Relaxed crystal structures

LiMgVF6 (P42nm), relaxed in r2SCAN+U:
{"group": "P4_2nm", "cell": {"a": 4.618, "c": 9.098}, "sites": [["Li", "2a", 0, 0, 0], ["Mg", "2a", 0, 0, 0.3339], ["V", "2a", 0, 0, 0.6683], ["F", "4c", 0.3062, 0.3062, 0.004], ["F", "4c", 0.3016, 0.3016, 0.329], ["F", "4c", 0.2957, 0.2957, 0.671]]}

LiMgVF7 (C2221), relaxed in r2SCAN+U:
{"group": "C222_1", "cell": {"a": 20.311, "b": 4.715, "c": 4.601}, "sites": [["V", "4a", 0.1409, 0, 0], ["Li", "4a", 0.2869, 0, 0], ["Mg", "4a", 0.4379, 0, 0], ["F", "4b", 0, 0.3327, 0.25], ["F", "8c", 0.0824, 0.8184, 0.2286], ["F", "8c", 0.1409, 0.3053, 0.2705], ["F", "8c", 0.2085, 0.8251, 0.203]]}

LiMgVF7 (C2), relaxed in r2SCAN+U:
{"group": "C2", "cell": {"a": 4.678, "b": 20.496, "c": 4.575, "beta": 88.96}, "sites": [["V", "2b", 0, 0.5613, 0.5], ["Mg", "2a", 0, 0.1379, 0], ["Li", "2b", 0, 0.7084, 0.5], ["Mg", "2a", 0, 0.2821, 0], ["V", "2b", 0, 0.8593, 0.5], ["Li", "2a", 0, 0.436, 0], ["F", "4c", 0.3474, 0.0005, 0.2652], ["F", "4c", 0.7994, 0.0701, 0.2428], ["F", "4c", 0.3197, 0.1314, 0.2876], ["F", "4c", 0.8135, 0.2108, 0.2075], ["F", "4c", 0.3205, 0.29, 0.2943], ["F", "4c", 0.8075, 0.3552, 0.2253], ["F", "4c", 0.3181, 0.4147, 0.2743]]}

LiNiVF7 (C2), relaxed in r2SCAN+U:
{"group": "C2", "cell": {"a": 4.695, "b": 20.464, "c": 4.578, "beta": 89.2}, "sites": [["V", "2b", 0, 0.561, 0.5], ["Ni", "2a", 0, 0.1371, 0], ["Li", "2b", 0, 0.7085, 0.5], ["Ni", "2a", 0, 0.2825, 0], ["V", "2b", 0, 0.8591, 0.5], ["Li", "2a", 0, 0.4358, 0], ["F", "4c", 0.3478, 0.0001, 0.2646], ["F", "4c", 0.8003, 0.0687, 0.2449], ["F", "4c", 0.3235, 0.1319, 0.288], ["F", "4c", 0.815, 0.2105, 0.212], ["F", "4c", 0.3245, 0.2888, 0.2943], ["F", "4c", 0.8084, 0.3558, 0.2285], ["F", "4c", 0.3187, 0.4141, 0.2721]]}

LiMgVF7 (P1), relaxed in r2SCAN+U:
{"group": "P1", "cell": {"a": 4.571, "b": 4.945, "c": 9.985, "alpha": 76.06, "beta": 89.97, "gamma": 88.86}, "sites": [["Li", "1a", 0, 0, 0], ["Li", "1a", 0.011, 0.3016, 0.4175], ["Mg", "1a", 0.0095, 0.7143, 0.5911], ["Mg", "1a", 0.5066, 0.8486, 0.3187], ["V", "1a", 0.5064, 0.4394, 0.1317], ["V", "1a", 0.5077, 0.146, 0.7275], ["F", "1a", 0.2273, 0.9552, 0.4398], ["F", "1a", 0.2512, 0.653, 0.0213], ["F", "1a", 0.2633, 0.3813, 0.5873], ["F", "1a", 0.2684, 0.2155, 0.8565], ["F", "1a", 0.278, 0.8451, 0.7178], ["F", "1a", 0.2878, 0.1129, 0.1491], ["F", "1a", 0.2894, 0.5277, 0.282], ["F", "1a", 0.7238, 0.2051, 0.2826], ["F", "1a", 0.7258, 0.7483, 0.1499], ["F", "1a", 0.7459, 0.4461, 0.7164], ["F", "1a", 0.7467, 0.9309, 0.8579], ["F", "1a", 0.7485, 0.0481, 0.5894], ["F", "1a", 0.761, 0.3327, 0.0218], ["F", "1a", 0.7859, 0.6224, 0.4403]]}

LiMgVF7 (C2), relaxed in PBE+U:
{"group": "C2", "cell": {"a": 4.765, "b": 21.027, "c": 4.668, "beta": 88.88}, "sites": [["V", "2b", 0, 0.5613, 0.5], ["Mg", "2a", 0, 0.1373, 0], ["Li", "2b", 0, 0.7068, 0.5], ["Mg", "2a", 0, 0.2804, 0], ["V", "2b", 0, 0.8561, 0.5], ["Li", "2a", 0, 0.4362, 0], ["F", "4c", 0.3529, 0.001, 0.267], ["F", "4c", 0.7962, 0.0706, 0.2439], ["F", "4c", 0.3186, 0.1302, 0.2899], ["F", "4c", 0.8133, 0.2096, 0.2027], ["F", "4c", 0.3177, 0.2882, 0.2989], ["F", "4c", 0.8012, 0.3524, 0.2221], ["F", "4c", 0.3155, 0.411, 0.2816]]}

LiSrVF6 (P-31c), relaxed in r2SCAN+U:
{"group": "P-31c", "cell": {"a": 5.197, "c": 10.464}, "sites": [["Li", "2c", "1/3", "2/3", 0.25], ["Sr", "2b", 0, 0, 0], ["V", "2d", "2/3", "1/3", 0.25], ["F", "12i", 0.0127, 0.3702, 0.6455]]}

LiMgVF7 (C2), relaxed in r2SCAN+U:
{"group": "C2", "cell": {"a": 4.624, "b": 22.654, "c": 4.639, "beta": 88.95}, "sites": [["Li", "2b", 0, 0.5, 0.5], ["Li", "2b", 0, 0.2422, 0.5], ["Mg", "2a", 0, 0.066, 0], ["Mg", "2a", 0, 0.9355, 0], ["V", "2b", 0, 0.6351, 0.5], ["V", "2b", 0, 0.3662, 0.5], ["F", "4c", 0.7994, 0.001, 0.1938], ["F", "4c", 0.2942, 0.0728, 0.3136], ["F", "4c", 0.3013, 0.9289, 0.302], ["F", "4c", 0.7646, 0.1285, 0.2058], ["F", "4c", 0.7786, 0.8733, 0.2236], ["F", "4c", 0.2755, 0.1913, 0.3399], ["F", "4c", 0.3184, 0.8072, 0.3098]]}

LiMgVF7 (Imma), relaxed in r2SCAN+U:
{"group": "Imma", "cell": {"a": 7.315, "b": 10.176, "c": 7.168}, "sites": [["Li", "4e", 0, 0.25, 0.876], ["Mg", "4c", 0.25, 0.25, 0.25], ["V", "4b", 0, 0, 0.5], ["F", "4e", 0, 0.25, 0.1345], ["F", "8h", 0, 0.4146, 0.7242], ["F", "16j", 0.183, 0.3843, 0.4294]]}
